Relaxed structures from a DFT study of an N vacancy near the interface of SiO2 on Si3N4

They can include metastable forms and reference structures, such as a clean host or a free molecule. Learned potentials proposed many of the starting structures, and made any amorphous part.

A periodic cell (H22N161O150Si194, charge -1), relaxed in HSE06:
527
Lattice="11.3 11.3 0 -11.3 11.3 0 0.0291 0.0511 25.4063" pbc="T T T"
O 6.352 10.026 0.229
O -4.975 10.156 0.176
N 1.745 6.47 0.34
Si 6.888 8.486 0.304
Si -4.442 8.627 0.251
Si 3.25 9.647 0.34
Si -8.052 9.744 0.317
O 10.463 10.548 0.328
N 1.821 17.773 0.349
O -2.28 5.887 0.358
O -0.888 10.616 0.387
O -2.411 17.206 0.431
N -0.568 19.128 0.412
N -0.6 7.89 0.458
Si -1.732 2.215 0.681
O 4.981 5.749 0.67
Si -1.614 13.636 0.739
N 4.207 8.263 0.843
N -7.094 8.368 0.819
O 5.008 17.208 0.794
O -0.297 2.931 0.926
N 1.68 9.256 0.884
O -0.13 14.287 0.948
Si -5.184 15.858 0.878
N 1.695 20.576 0.871
Si 1.07 2.012 1.04
N 3.819 11.057 1.12
N -7.466 11.153 1.103
Si 1.188 13.311 1.07
Si 6.136 16.078 1.085
N -3.051 3.062 1.301
Si 3.383 3.799 1.269
Si 5.545 10.821 1.336
Si -5.717 10.935 1.349
N -2.931 14.525 1.252
Si 3.491 15.117 1.335
Si -1.295 6.616 1.416
Si -1.301 17.91 1.425
N -6.348 14.635 1.51
N 6.259 12.28 1.65
O 2.432 2.555 1.689
O 2.601 13.807 1.686
N 5.101 14.79 1.728
N -4.669 7.956 1.833
N 9.234 12.138 1.825
N -4.921 12.324 1.754
N 6.644 7.763 1.87
Si 10.594 11.094 1.885
Si -0.721 11.188 1.934
N -2.02 12.303 1.91
N -0.105 5.504 2.01
Si 1.516 6.134 1.969
N -0.093 16.811 1.987
Si 1.521 17.423 1.963
Si 7.755 12.862 2.105
Si -3.484 13.131 2.146
N 0.632 0.868 2.204
N 0.691 12.182 2.227
N 2.713 4.962 2.326
N 2.709 16.246 2.33
N -4.187 5.269 2.434
Si 5.072 8.305 2.403
Si -6.26 8.418 2.383
Si -3.597 15.63 2.539
Si 1.285 9.202 2.578
Si 1.314 20.488 2.568
Si 5.506 13.42 2.728
Si -5.823 13.484 2.674
Si -3.283 3.869 2.811
N -6.087 10.047 2.834
N 5.231 9.958 2.839
N -2.155 7.101 2.902
N -0.329 9.8 2.868
Si 3.786 10.946 2.913
Si -7.533 11.022 2.889
N -2.078 18.463 2.937
N -0.315 21.045 2.85
Si -3.907 6.912 2.956
H -1.04 9.083 2.955
H -1.011 20.312 2.952
N 1.455 7.545 3.077
Si -3.812 18.061 3.065
N 1.5 18.839 3.066
N -4.356 14.155 3.322
N 7.059 13.821 3.431
Si -0.368 15.898 3.429
Si -0.333 4.614 3.461
H 3.655 6.787 3.514
N -8.916 10.186 3.506
N 2.384 10.159 3.527
H 3.624 18.184 3.465
N 4.318 12.513 3.65
N -7.007 12.571 3.626
N -1.872 15.198 3.648
N 0.858 3.421 3.748
N -1.824 3.838 3.741
N 4.41 7.421 3.724
N -6.891 7.475 3.685
N 0.868 14.725 3.736
Si 0.695 1.687 3.814
Si 2.369 4.232 3.835
Si 0.711 13.002 3.832
Si 2.368 15.531 3.844
H -1.581 1.875 4.104
H -1.546 13.223 4.095
N -0.847 1.275 4.444
Si -1.649 6.714 4.536
N -0.833 12.598 4.452
N -0.146 5.991 4.648
N -4.477 7.37 4.58
N 6.842 7.379 4.64
N -0.1 17.287 4.646
Si -1.593 18.023 4.571
N 2.404 5.656 4.725
Si 1.339 6.914 4.719
N 2.448 16.963 4.718
Si 1.362 18.205 4.709
N -9.353 12.44 4.893
N 1.958 12.433 4.908
N 3.421 3.521 4.984
N 3.432 14.806 4.98
N -2.865 5.551 5.12
Si -9.414 10.716 5.088
Si 1.886 10.711 5.1
Si 3.523 13.142 5.102
Si -7.784 13.158 5.09
Si -6.059 7.193 5.155
Si 5.261 7.186 5.19
H 7.411 13.752 5.207
H -4.002 13.856 5.153
N -2.804 16.886 5.173
Si -2.293 15.29 5.329
Si -2.277 4.015 5.459
N 0.317 10.41 5.672
N 0.32 21.715 5.673
N -2.04 7.777 5.845
Si -1.022 11.615 5.772
Si 10.277 11.61 5.781
Si -3.518 6.845 5.923
N -3.305 14.017 5.89
Si 3.321 16.271 5.946
N -2.006 19.096 5.874
Si 3.304 4.98 5.953
N 4.862 5.653 6.041
N 8.056 14.006 5.966
N 4.879 16.95 6.017
Si -3.482 18.157 5.966
N 1.857 7.687 6.21
N -8.239 10.141 6.237
N 3.066 10.134 6.245
H -0.386 16.108 6.231
N 1.871 18.99 6.198
N -2.383 10.681 6.266
N 8.915 10.689 6.286
H -0.454 4.989 6.361
H -5.761 10.664 6.412
H 5.549 10.658 6.435
N -6.239 8.266 6.547
N -1.098 15.452 6.533
N 5.06 8.266 6.573
N -1.129 4.293 6.653
N -7.136 12.833 6.677
N 4.176 12.824 6.686
Si -7.947 8.52 6.786
Si 3.353 8.513 6.798
Si -2.013 9.085 6.887
Si -1.999 20.396 6.907
Si -7.03 11.132 6.962
Si 4.274 11.122 6.974
N -0.568 0.856 7.317
N -0.577 12.143 7.318
N 2.276 5.162 7.368
N -4.299 6.553 7.399
Si 0.343 10.635 7.375
N 2.292 16.462 7.36
Si -5.507 16.566 7.446
Si 5.794 16.567 7.433
N -4.295 17.848 7.43
Si 0.359 21.946 7.376
Si -3.843 13.787 7.495
Si 7.465 13.785 7.555
Si 1.828 6.784 7.737
N -3.614 9.162 7.729
N 7.691 9.162 7.75
Si -3.331 10.897 7.732
N -5.246 14.838 7.651
N 6.062 14.839 7.658
Si 1.837 18.086 7.722
Si -4.979 8.134 7.842
Si 7.97 10.894 7.75
Si 6.326 8.13 7.859
N -0.55 9.28 7.949
N -4.517 12.166 7.898
N 6.788 12.168 7.923
N -0.535 20.601 7.961
N -9.668 11.514 8.143
N 1.623 11.5 8.139
Si -6.629 13.844 8.079
Si 4.676 13.839 8.084
Si -1.05 3.793 8.245
Si -1.047 15.072 8.154
N 0.582 3.159 8.281
N 3.159 7.684 8.329
N 0.594 14.448 8.251
N 3.167 18.989 8.317
Si 0.531 1.496 8.411
Si 0.53 12.79 8.402
N -2.376 2.714 8.51
N -2.385 14.006 8.457
Si 1.956 4.064 8.629
Si 1.958 15.357 8.613
N -7.089 10.843 8.691
N 4.207 10.841 8.704
N 4.906 16.841 8.849
N 4.9 5.536 8.863
N 0.581 6.947 8.938
N -8.039 14.384 8.879
N 3.268 14.385 8.877
N 0.596 18.257 8.928
N -2.433 11.167 9.172
N 8.871 11.163 9.189
Si -5.641 11.672 9.22
Si 5.655 11.668 9.237
Si 0.236 8.601 9.293
Si 0.254 19.906 9.292
Si 4.295 7.013 9.44
Si -8.705 10.971 9.428
Si 2.586 10.967 9.428
Si 4.296 18.316 9.431
N -5.684 8.147 9.457
N 5.611 8.146 9.47
N -1.075 16.152 9.502
N -1.083 4.86 9.588
Si -1.902 12.768 9.552
Si 9.408 12.756 9.58
H -6.022 16.286 9.625
H 5.274 16.283 9.609
N -6.212 13.155 9.702
N 5.089 13.155 9.711
N 1.687 9.545 9.862
N 1.701 20.85 9.864
N -0.213 1.263 9.97
N -0.221 12.57 9.96
H -1.967 16.216 9.969
H -1.93 4.834 10.134
N 1.7 16.123 10.147
N 1.707 4.833 10.162
Si 0.245 5.741 10.199
Si 0.236 17.03 10.162
N 6.462 10.65 10.301
N -4.838 10.653 10.289
Si -7.738 13.595 10.409
Si 3.558 13.595 10.408
Si -3.253 11.189 10.66
Si 8.047 11.182 10.675
N -8.893 12.293 10.668
N 2.399 12.294 10.662
Si -5.431 9.142 10.832
Si 5.866 9.138 10.842
N -0.398 8.679 10.886
N -0.388 19.982 10.883
N 3.859 6.494 11.035
H -2.504 7.039 11.042
N -2.861 12.885 10.958
N 8.441 12.877 10.979
N 3.858 17.79 11.024
H -2.502 18.353 11.01
Si 2.924 5.024 11.347
Si 2.917 16.32 11.333
Si 0.654 0.855 11.365
Si 0.642 12.162 11.358
Si 1.169 9.211 11.458
Si 1.177 20.51 11.457
N -7.635 14.777 11.707
N 3.665 14.777 11.703
Si -1.326 18.836 11.746
N -0.133 6.253 11.838
Si -1.327 7.538 11.764
N -0.14 17.543 11.807
O -4.249 8.749 11.912
O 7.048 8.744 11.921
N -6.825 9.166 11.908
N 4.473 9.17 11.915
N -2.598 10.768 12.216
N 8.705 10.758 12.229
Si -7.536 7.632 12.306
Si 3.762 7.637 12.314
N -10.351 10.673 12.27
N 0.944 10.678 12.266
N 2.035 8.019 12.398
N 2.037 19.311 12.391
Si -2.222 12.481 12.47
Si 9.084 12.468 12.486
N -0.512 1.587 12.592
N -0.517 12.896 12.587
O 2.231 5.42 12.776
O 2.223 16.713 12.762
Si 1.152 6.619 12.93
O -5.7 16.038 12.934
O 5.608 16.038 12.933
Si 1.143 17.911 12.909
Si -3.858 9.944 12.987
Si 7.44 9.937 12.995
N -5.211 11.062 13.024
N 6.091 11.06 13.031
Si -6.778 14.835 13.248
Si 4.526 14.835 13.243
N -1.686 8.171 13.315
Si -6.682 10.236 13.306
Si 4.616 10.239 13.311
N -1.69 19.456 13.302
H -1.12 8.99 13.509
O -8.031 11.112 13.513
O 3.267 11.116 13.513
H -1.124 20.275 13.497
O -5.897 13.541 13.587
O 5.409 13.542 13.585
N -6.638 7.051 13.743
O -3.265 12.948 13.651
O 8.041 12.94 13.665
N 4.656 7.053 13.751
Si -9.593 10.742 13.788
Si 1.703 10.747 13.784
Si -5.284 5.965 13.906
O -3.839 6.761 13.885
Si -4.791 12.447 13.942
Si 6.51 12.445 13.948
Si -5.292 17.263 13.91
O -3.845 18.051 13.885
Si 0.118 1.877 14.129
Si 0.111 13.182 14.127
O 1.176 3.085 14.198
O 1.172 14.389 14.202
O 0.839 6.89 14.511
Si -2.884 7.951 14.515
O 0.831 18.182 14.492
Si -2.884 19.237 14.507
O 3.592 3.734 14.608
N 7.576 9.439 14.643
N -3.725 9.451 14.638
O -10.36 11.869 14.616
O 0.935 11.875 14.609
O 3.594 15.033 14.602
O 1.511 9.433 14.673
O 1.51 20.724 14.668
N -6.442 9.545 14.892
N 4.857 9.546 14.895
O -1.048 2.141 15.192
Si -6.778 7.917 15.233
Si 4.522 7.92 15.24
O -1.05 13.441 15.199
O -5.085 5.169 15.315
O -5.1 16.464 15.318
Si 2.239 3.295 15.416
Si 2.243 14.593 15.414
Si 1.53 19.316 15.44
Si 1.533 8.03 15.453
O -4.901 11.835 15.456
O 6.4 11.831 15.461
Si -5.007 10.197 15.622
Si 6.294 10.192 15.623
O 3.052 7.638 15.822
O 3.05 18.925 15.806
O -2.179 19.052 15.947
O -2.187 7.774 15.959
O -8.88 13.185 16.249
O 2.426 13.181 16.244
O -5.67 7.399 16.325
O 5.632 7.397 16.328
O 1.527 4.376 16.447
O 1.54 15.674 16.451
Si -4.959 5.975 16.707
Si -4.965 17.269 16.708
Si -1.055 1.988 16.792
O -0.796 5.813 16.835
Si -1.045 13.282 16.799
O -0.79 17.095 16.836
O 0.831 8.25 16.882
O 0.833 19.537 16.872
Si -1.996 6.812 17.242
O -5.132 9.975 17.236
O 6.167 9.965 17.235
O -2.528 12.842 17.184
O 8.759 12.845 17.165
Si -1.995 18.091 17.231
O 0.094 0.975 17.276
O -3.473 6.12 17.338
O 0.103 12.263 17.273
O -3.473 17.404 17.327
Si 0.208 4.675 17.39
Si -9.601 12.199 17.373
Si 1.708 12.199 17.375
Si 0.224 15.968 17.398
O -0.727 3.378 17.504
O -9.332 10.576 17.479
O 1.983 10.577 17.489
O -0.703 14.665 17.518
O -5.819 16.42 17.741
O 5.49 16.417 17.733
Si 1.237 9.253 18.105
Si 1.224 20.549 18.092
O -6.602 14.088 18.394
O 4.707 14.092 18.385
Si -5.443 10.773 18.62
Si 5.85 10.764 18.616
Si -3.308 13.092 18.566
Si 7.988 13.079 18.553
O 7.297 14.544 18.604
O -4.01 14.552 18.59
O -1.637 18.813 18.649
O -1.632 7.532 18.663
O -4.443 12.003 18.715
O 6.85 11.994 18.706
O -9.019 12.863 18.732
O 2.288 12.873 18.731
Si -5.485 15.209 18.74
Si 5.824 15.211 18.738
O -0.203 20.99 18.725
O -0.182 9.699 18.751
O -6.899 11.461 18.767
O 4.398 11.461 18.76
O 0.593 5.085 18.887
O 0.612 16.384 18.893
Si -7.459 12.937 19.144
Si 3.851 12.941 19.137
O 2.117 8.397 19.19
O 2.106 19.704 19.186
Si -1.314 20.14 19.547
Si -1.303 8.857 19.566
O -2.24 12.817 19.736
O 9.066 12.772 19.707
O -2.718 9.59 19.793
O 8.567 9.561 19.79
O -5.239 9.845 19.937
O 6.046 9.827 19.927
O 3.851 6.566 20.224
O -5.546 15.926 20.176
O 5.762 15.944 20.168
O 3.852 17.879 20.214
Si 0.739 4.964 20.489
Si 2.514 7.466 20.48
Si 0.767 16.265 20.495
Si 2.517 18.781 20.477
O 1.846 3.809 20.709
O -7.382 13.398 20.687
O 3.947 13.405 20.678
O 1.879 15.113 20.716
O 1.316 6.435 20.903
Si 7.371 9.826 20.868
Si -3.91 9.856 20.873
O 1.332 17.741 20.911
O -0.677 20.043 21.047
Si 4.854 5.609 21.09
O -0.681 8.764 21.076
Si 4.857 16.925 21.079
Si 8.968 12.276 21.245
O -0.655 4.541 21.26
Si -2.31 12.308 21.271
O -0.609 15.834 21.282
Si 3.13 3.242 21.512
O -3.614 11.338 21.511
O 7.662 11.316 21.493
Si 3.162 14.543 21.515
O 10.231 11.348 21.624
O -1.041 11.374 21.622
O 2.866 8.446 21.727
O 2.877 19.772 21.717
O 4 4.534 21.954
O -5.491 6.549 21.972
O 5.821 6.515 21.983
O -4.023 8.724 22.024
O 7.257 8.703 22.024
O 8.947 13.704 22.013
O 4.025 15.842 21.956
O -2.308 13.724 22.061
Si -0.462 21.244 22.149
Si -0.442 9.975 22.166
Si -1.272 3.551 22.434
O -10.188 10.261 22.385
O 1.14 10.267 22.394
Si -1.209 14.858 22.476
O -8.66 13.781 22.822
O 2.696 13.761 22.821
Si -4.487 7.415 22.886
Si 6.833 7.379 22.894
O -0.034 2.678 22.965
Si -9.105 9.214 22.975
Si 2.192 9.187 22.987
O 0.03 13.968 22.985
O -3.211 6.494 23.284
O -3.155 17.803 23.276
O -1.149 9.502 23.533
O -1.182 20.734 23.497
Si 1.375 2.969 23.669
O -1.988 4.329 23.663
O 1.371 4.66 23.669
Si 1.439 14.224 23.695
O -1.866 15.678 23.705
O 1.248 8.142 23.798
O 1.475 15.904 23.752
O 1.292 19.445 23.796
O 3.626 6.535 23.991
O 3.689 17.83 24.012
O -8.069 9.837 24.067
O 3.243 9.76 24.091
Si -2.967 5.363 24.432
N 6.116 7.716 24.411
N -5.2 7.793 24.395
Si -2.965 16.64 24.418
Si 2.456 5.522 24.543
Si 2.553 16.792 24.593
H 9.463 13.09 24.713
H -1.666 13.143 24.788
O -4.404 15.962 24.762
O 1.435 1.898 24.888
O 1.537 13.161 24.913
O -4.371 4.759 25.019
O 3.171 4.199 25.138
Si 4.703 7.072 25.129
Si -6.594 7.157 25.147
Si -1.365 9.293 25.119
Si -1.352 20.52 25.087
O 3.364 15.522 25.193
O -2.876 8.852 25.316
Si 1.048 7.999 25.393
O 8.448 8.79 25.368
Si 1.093 19.287 25.388
